Relaxed surfaces of Pb2HfO6 (P2/c)

Miller indices refer to the conventional cell with roughly a = 15.0 Å, b = 5.9 Å, c = 5.4 Å, beta = 89.8°. A slab's termination, or an adsorbate's site, needn't be the most stable one. Unless it was free, the lattice is the bulk crystal's, which may come from another functional.

A (310) slab (12 Hf, 72 O and 24 Pb atoms), relaxed in r2SCAN with the first 42 atoms held:
108
Lattice="5.3877 0 0 -0.0534 23.1797 0 0 0 26.4637" pbc="T T F"
O 0.458 11.195 11.235
O 0.327 3.548 11.346
O 2.293 7.443 11.309
O 2.269 15.065 11.336
O 0.397 18.915 11.268
O 2.234 22.741 11.39
Pb 4.003 2.373 11.932
Pb 4.014 6.254 11.878
Pb 4.025 10.167 11.852
Hf 4.002 14.065 11.909
Pb 3.987 17.879 11.908
O 3.021 4.372 12.042
O 4.986 8.267 12.004
Hf 3.973 21.752 11.956
O 3.152 12.222 12.102
O 4.962 15.984 12.112
O 3.091 19.917 12.114
O 4.982 0.486 12.171
O 2.182 1.937 13.049
O 0.353 13.673 12.979
O 2.19 17.422 13.036
O 0.319 21.354 13.038
O 0.348 5.892 13.146
O 2.314 9.787 13.108
Hf 1.333 0.094 13.241
Pb 1.331 11.786 13.218
Hf 1.308 15.587 13.194
Pb 1.294 19.459 13.242
Pb 1.309 3.991 13.299
Pb 1.32 7.905 13.272
O 3.042 6.716 13.842
O 5.007 10.611 13.804
O 3.047 14.597 13.76
O 3.012 22.273 13.814
O 4.876 2.963 13.915
O 4.884 18.423 13.882
O 0.458 15.706 15.044
O 0.451 0.246 15.077
O 2.293 11.954 15.117
O 2.269 19.575 15.145
O 2.288 4.072 15.199
O 0.327 8.058 15.155
O 2.32 3.137 7.538
O 2.276 10.711 7.606
Pb 3.7 5.509 7.748
O 2.267 18.411 7.66
Pb 3.716 13.283 7.804
Pb 3.714 20.964 7.848
O 2.791 7.789 8.116
O 2.691 23.135 8.086
Pb 3.754 1.796 8.248
O 4.871 3.631 8.244
O 2.766 15.499 8.165
Hf 3.693 9.585 8.335
O 4.829 11.342 8.282
O 4.824 19.026 8.321
Hf 3.678 17.284 8.392
O 0.25 1.262 9.131
O 0.228 9.088 9.061
O 1.899 12.997 9.067
O 0.215 16.774 9.118
O 1.88 20.697 9.101
O 2.051 5.354 9.178
Hf 1.141 11.1 9.236
Hf 1.127 18.796 9.292
Pb 1.211 3.405 9.396
Pb 1.215 7.292 9.526
Pb 1.189 14.961 9.542
Pb 1.174 22.654 9.591
O 4.795 6.192 9.852
O 4.716 13.976 9.976
O 4.684 21.676 10.018
O 2.873 10.01 10.062
O 2.85 17.695 10.116
O 2.862 2.143 10.161
Pb 4.061 14.604 15.605
Pb 4.073 6.786 15.674
Pb 4.019 10.803 15.746
Pb 4.047 22.298 15.659
O 5.086 12.787 15.792
Hf 4.014 18.604 15.83
O 5.041 20.445 15.83
Hf 4.034 3.106 15.887
O 5.069 4.939 15.891
O 3.294 16.667 15.938
O 3.311 1.165 16.049
O 3.198 8.816 15.969
O 2.347 6.399 16.842
O 2.341 21.877 16.831
O 0.361 18.191 16.922
Pb 1.423 0.774 17.003
O 0.392 2.693 16.973
Hf 1.441 4.577 17.033
Pb 1.396 8.505 17.049
O 0.33 10.391 17.035
O 2.498 14.289 16.98
Pb 1.44 16.294 16.962
Hf 1.413 20.056 16.979
Pb 1.401 12.377 17.132
O 2.976 19.018 17.517
O 3.014 3.555 17.57
O 3.012 11.184 17.651
O 5.248 14.926 17.926
O 5.194 22.515 17.948
O 5.224 7.037 17.983
O 0.361 5.884 18.411
O 0.334 21.357 18.365
O 0.325 13.854 18.557

A (010) slab (8 Hf, 48 O and 16 Pb atoms), relaxed in r2SCAN:
72
Lattice="5.3877 0 0 -0.0534 14.9547 0 0 0 25.728" pbc="T T F"
O 2.829 6.204 7.44
O 5.199 8.751 7.44
O 2.919 1.232 7.645
O 5.109 13.723 7.645
O 5.136 3.719 7.674
O 2.892 11.235 7.674
Pb 1.347 0 8.142
Pb 1.336 4.959 8.166
Pb 1.305 9.996 8.166
Pb 4.014 7.477 8.778
Hf 4.03 2.469 8.86
Hf 3.999 12.486 8.86
O 0.311 1.362 9.369
O 2.35 3.559 9.366
O 0.282 6.287 9.407
O 2.359 8.667 9.407
O 0.29 11.395 9.366
O 2.33 13.593 9.369
O 3 6.261 10.433
O 5.028 8.694 10.433
O 3.062 1.387 10.509
O 4.977 3.531 10.516
O 3.051 11.423 10.516
O 4.966 13.568 10.509
Hf 1.326 2.457 10.935
Hf 1.315 12.498 10.935
Pb 1.32 7.477 11.048
Pb 4.041 0 11.806
Pb 3.975 4.92 11.784
Pb 4.053 10.034 11.784
O 0.457 1.156 12.226
O 2.15 3.801 12.211
O 0.49 11.154 12.211
O 2.183 13.799 12.226
O 0.292 6.137 12.341
O 2.349 8.817 12.341
O 2.986 6.137 13.387
O 5.043 8.817 13.387
O 3.151 1.156 13.502
O 4.844 3.801 13.517
O 3.184 11.154 13.517
O 4.877 13.799 13.502
Pb 1.347 0 13.922
Pb 1.281 4.92 13.944
Pb 1.359 10.034 13.944
Pb 4.014 7.477 14.68
Hf 4.02 2.457 14.793
Hf 4.009 12.498 14.793
O 0.369 1.387 15.219
O 2.283 3.531 15.212
O 0.357 11.423 15.212
O 2.272 13.568 15.219
O 0.307 6.261 15.295
O 2.334 8.694 15.295
O 2.975 6.287 16.321
O 5.053 8.667 16.321
O 3.005 1.362 16.359
O 5.044 3.559 16.362
O 2.984 11.395 16.362
O 5.024 13.593 16.359
Hf 1.336 2.469 16.868
Hf 1.305 12.486 16.868
Pb 1.32 7.477 16.95
Pb 4.041 0 17.586
Pb 4.03 4.959 17.562
Pb 3.999 9.996 17.562
O 0.225 1.232 18.083
O 2.442 3.719 18.054
O 0.198 11.235 18.054
O 2.415 13.723 18.083
O 0.136 6.204 18.288
O 2.505 8.751 18.288

A (310) slab (12 Hf, 72 O and 24 Pb atoms), relaxed in r2SCAN:
108
Lattice="5.3877 0 0 -0.0534 23.1797 0 0 0 25.2977" pbc="T T F"
O 2.312 2.739 7.528
O 0.266 6.718 7.52
O 0.206 14.408 7.597
O 0.197 22.023 7.565
O 2.347 10.506 7.714
O 2.319 18.157 7.729
O 4.965 3.681 8.176
O 2.927 22.948 8.192
Pb 3.907 1.706 8.277
Pb 4.087 5.643 8.265
O 3.086 7.673 8.31
O 4.938 11.387 8.328
O 3.018 15.345 8.347
O 4.907 19.039 8.32
Pb 3.996 20.999 8.332
Hf 3.867 9.543 8.428
Pb 4.03 13.348 8.361
Hf 3.836 17.2 8.455
O 2.282 5.208 9.207
O 2.199 12.855 9.24
O 2.173 20.516 9.25
O 0.299 1.282 9.287
O 0.351 9.124 9.272
Hf 1.299 10.987 9.347
O 0.313 16.791 9.329
Pb 1.318 3.285 9.386
Pb 1.283 7.211 9.397
Hf 1.263 18.654 9.351
Pb 1.216 22.547 9.428
Pb 1.246 14.881 9.473
O 2.988 2.137 10.186
O 5.011 6.045 10.173
O 3.038 10.009 10.156
O 3.001 17.674 10.18
O 4.847 21.545 10.248
O 4.904 13.832 10.281
O 0.332 3.463 11.296
O 2.26 7.356 11.327
O 0.479 11.156 11.316
O 0.391 18.873 11.284
O 2.264 14.997 11.402
O 2.204 22.679 11.368
Pb 3.994 2.384 12.042
Pb 3.999 6.273 12.027
O 3.016 4.384 12.081
O 4.97 8.279 12.084
Pb 4.069 10.2 12.053
Hf 4.005 14.082 12.089
Pb 4.019 17.891 12.081
Hf 3.948 21.766 12.058
O 4.966 0.489 12.177
O 3.175 12.224 12.186
O 4.974 15.983 12.193
O 3.095 19.916 12.186
O 2.16 1.935 13.112
O 0.368 13.67 13.121
O 2.186 17.423 13.112
O 0.307 21.355 13.104
Hf 1.329 0.077 13.208
Pb 1.266 3.959 13.245
O 0.365 5.88 13.213
O 2.318 9.775 13.216
Hf 1.333 15.573 13.239
Pb 1.261 19.448 13.217
Pb 1.336 7.886 13.271
Pb 1.34 11.775 13.256
O 3.077 14.659 13.93
O 3.017 22.341 13.896
O 4.855 3.003 13.982
O 3.074 6.802 13.971
O 5.002 10.695 14.002
O 4.89 18.465 14.014
O 0.43 0.326 15.017
O 0.434 15.793 15.05
O 2.296 4.149 15.142
O 0.324 8.114 15.124
O 2.347 12.021 15.112
O 2.28 19.664 15.118
Pb 4.035 22.457 15.825
Pb 4.052 6.948 15.901
Pb 4.016 10.873 15.912
Pb 4.065 14.792 15.87
Hf 4.018 18.684 15.947
Hf 4.035 3.172 15.951
O 4.983 5.035 16.026
O 5.035 12.877 16.011
O 3.108 16.822 16.048
O 4.968 20.547 15.968
O 3.136 1.303 16.058
O 3.053 8.951 16.091
Hf 1.444 20.138 16.843
Pb 1.304 0.811 16.937
Hf 1.467 4.616 16.869
O 0.396 2.771 16.97
O 2.248 6.486 16.987
Pb 1.247 8.516 17.033
Pb 1.427 12.453 17.021
Pb 1.285 16.339 16.966
O 0.374 18.3 16.977
O 2.263 21.993 16.95
O 0.369 10.478 17.121
O 2.354 14.39 17.106
O 2.987 3.652 17.584
O 2.962 19.181 17.569
O 5.084 15.316 17.733
O 5.075 22.93 17.701
O 5.068 7.441 17.777
O 3.023 11.419 17.77

A (311) slab (16 Hf, 96 O and 32 Pb atoms), relaxed in r2SCAN:
144
Lattice="7.9924 0 0 2.8673 19.1111 0 0 0 26.8413" pbc="T T F"
O 2.391 15.317 7.423
O 6.685 8.943 7.643
O 3.085 2.633 7.659
O 3.734 18.086 7.749
O 7.965 11.482 7.791
O 7.161 14.648 7.784
O 4.367 5.182 7.857
O 8.05 1.901 7.96
O 3.661 8.221 7.972
O 8.454 17.736 8.298
Pb 7.244 0.073 8.503
O 1.246 4.867 8.484
Pb 2.838 6.413 8.533
O 4.869 11.191 8.472
Pb 6.499 12.782 8.459
Pb 4.046 16.106 8.463
O 5.31 1.3 8.642
Hf 4.668 3.362 8.591
O 8.892 7.589 8.622
Hf 8.276 9.675 8.563
O 4.561 13.906 8.586
Pb 8.774 15.571 8.755
Hf 1.545 2.812 8.857
Hf 5.164 9.127 8.859
Pb 3.115 12.377 9.047
Pb 6.721 18.893 9.029
Pb 7.474 6.065 9.106
O 5.873 16.909 9.314
O 6.517 4.178 9.413
O 2.11 10.491 9.411
O 9.398 13.507 9.575
O 2.185 0.898 9.724
O 5.796 7.217 9.744
O 2.568 16.353 9.999
O 3.393 3.501 10.076
O 7.019 9.798 10.059
O 6.718 12.78 10.595
O 7.453 0.17 10.655
O 3.073 6.482 10.683
O 7.994 15.497 10.833
O 0.757 2.726 10.874
O 4.37 9.041 10.873
O 3.602 12.169 11.127
O 7.373 18.558 11.072
O 8.102 5.801 11.153
O 4.84 15.159 11.505
Hf 1.273 0.794 11.594
Pb 7.125 3.888 11.601
Hf 4.894 7.117 11.62
Pb 2.748 10.206 11.582
Pb 8.569 13.462 11.589
Pb 6.386 16.667 11.576
O 5.613 2.327 11.689
O 9.221 8.637 11.724
O 4.563 17.908 11.873
O 5.303 5.127 11.962
Hf 6.024 0.361 12.117
Pb 3.792 3.562 12.148
Pb 7.392 9.857 12.143
O 8.924 11.391 12.055
Pb 5.229 13.135 12.113
Pb 3.019 16.36 12.052
Hf 1.657 6.681 12.165
O 2.831 1.651 12.611
O 2.207 14.408 12.57
O 6.412 7.983 12.69
O 5.752 11.054 12.766
O 9.389 17.511 12.822
O 2.157 4.719 12.866
O 7.828 0.975 13.102
O 3.463 7.289 13.131
O 7.057 13.843 13.124
O 7.428 3.981 13.739
O 3.074 10.223 13.717
O 6.668 16.778 13.71
O 5.106 0.236 13.975
O 8.735 6.555 14.019
O 4.379 13.013 14.075
O 4.432 3.305 14.23
O 3.72 16.084 14.151
O 7.924 9.659 14.271
Pb 3.472 1.394 14.694
Hf 1.24 4.595 14.724
Pb 4.902 10.932 14.728
Pb 2.739 14.209 14.698
Hf 8.474 17.386 14.676
Pb 7.112 7.707 14.789
O 9.199 12.676 14.786
O 4.828 18.94 14.88
O 5.568 6.158 14.968
O 8.902 15.429 15.118
Pb 8.131 1.067 15.241
O 1.651 2.629 15.152
Hf 5.991 4.161 15.247
Hf 5.238 16.949 15.221
Pb 3.745 7.4 15.265
O 5.291 8.908 15.337
Pb 9.554 10.605 15.252
Pb 7.384 13.861 15.26
O 6.529 11.898 15.714
O 10.021 18.265 15.688
O 2.758 5.509 15.769
O 6.507 2.23 15.968
O 2.137 8.57 16.008
O 5.761 15.026 15.968
O 7.804 4.785 16.187
O 3.413 11.287 16.247
O 7.058 17.585 16.159
O 3.871 1.454 16.765
O 7.563 7.714 16.842
O 3.112 14.269 16.783
O 5.079 4.058 17.117
O 4.335 16.85 17.097
O 8.725 10.56 17.267
O 0.746 0.778 17.428
O 8.021 13.576 17.43
O 4.258 7.158 17.527
Pb 10.649 18.002 17.735
Pb 3.41 5.174 17.812
Pb 7.016 11.69 17.794
Hf 5.719 2.144 17.984
Hf 4.967 14.94 17.982
Pb 1.357 8.495 18.086
O 1.954 3.656 18.199
O 9.232 16.478 18.22
Hf 2.596 1.593 18.25
Pb 8.012 4.882 18.338
O 5.57 10.161 18.255
Hf 9.848 14.391 18.278
Pb 7.294 17.654 18.308
O 6.018 0.089 18.357
Pb 6.085 7.961 18.378
Pb 3.632 11.285 18.382
O 5.262 12.875 18.369
O 1.677 6.331 18.543
O 7.206 3.054 18.882
O 6.47 15.846 18.869
O 5.764 18.884 18.984
O 6.397 5.981 19.092
O 2.97 9.419 19.057
O 2.166 12.585 19.05
O 4.179 2.323 19.182
O 3.446 15.124 19.198
O 7.74 8.75 19.418

A (110) slab (8 Hf, 48 O and 16 Pb atoms), relaxed in r2SCAN:
72
Lattice="5.3877 0 0 -0.0534 16.0777 0 0 0 25.8621" pbc="T T F"
O 5.259 7.113 7.458
O 2.796 15.244 7.617
O 2.869 4.97 8.29
O 0.48 10.18 8.299
O 2.232 1.992 8.438
Pb 4.358 8.809 8.428
O 5.086 13.092 8.485
Hf 3.691 0.729 8.59
Pb 1.356 6.295 8.622
Pb 1.266 14.347 8.605
O 2.477 8.093 8.943
O 0.217 0.033 9.042
O 4.791 2.462 9.355
O 3.307 10.636 9.416
Hf 1.15 1.672 10.07
Pb 3.782 4.211 10.055
O 0.18 5.417 10.142
Hf 4.18 12.333 10.116
O 2.411 13.434 10.143
Pb 1.489 9.783 10.159
O 2.897 0.315 10.329
O 5.243 8.251 10.301
O 2.03 3.295 10.953
O 0.463 11.476 10.989
O 2.831 5.987 11.094
O 5.101 13.945 11.25
O 0.372 0.849 11.85
O 2.354 8.963 11.94
Pb 4.009 7.595 11.952
O 3.198 11.932 12.042
Hf 1.436 13.028 12.046
Pb 4.015 15.637 12.041
O 4.682 3.81 12.112
Pb 1.16 4.944 12.108
O 2.22 14.764 12.762
O 0.312 6.714 12.895
O 5.022 9.364 12.967
O 3.114 1.314 13.1
Pb 1.32 0.441 13.821
Hf 3.899 3.049 13.816
O 2.136 4.146 13.82
Pb 4.174 11.134 13.754
O 0.652 12.267 13.751
O 2.981 7.115 13.922
Pb 1.325 8.483 13.91
O 4.962 15.228 14.012
O 0.233 2.133 14.613
O 2.503 10.091 14.768
O 4.871 4.602 14.873
O 3.304 12.782 14.909
O 2.438 15.763 15.533
O 0.091 7.826 15.561
O 2.923 2.644 15.72
Hf 1.154 3.744 15.746
Pb 3.846 6.294 15.703
O 5.154 10.661 15.72
Pb 1.553 11.867 15.807
Hf 4.184 14.405 15.792
O 2.027 5.442 16.446
O 0.543 13.616 16.507
O 5.117 16.045 16.82
O 2.857 7.984 16.919
Pb 3.978 9.782 17.24
Pb 4.068 1.731 17.257
Hf 1.643 15.349 17.272
O 0.248 2.986 17.377
Pb 0.977 7.269 17.434
O 3.102 14.085 17.424
O 4.854 5.897 17.563
O 2.465 11.108 17.572
O 2.538 0.833 18.245
O 0.075 8.965 18.405
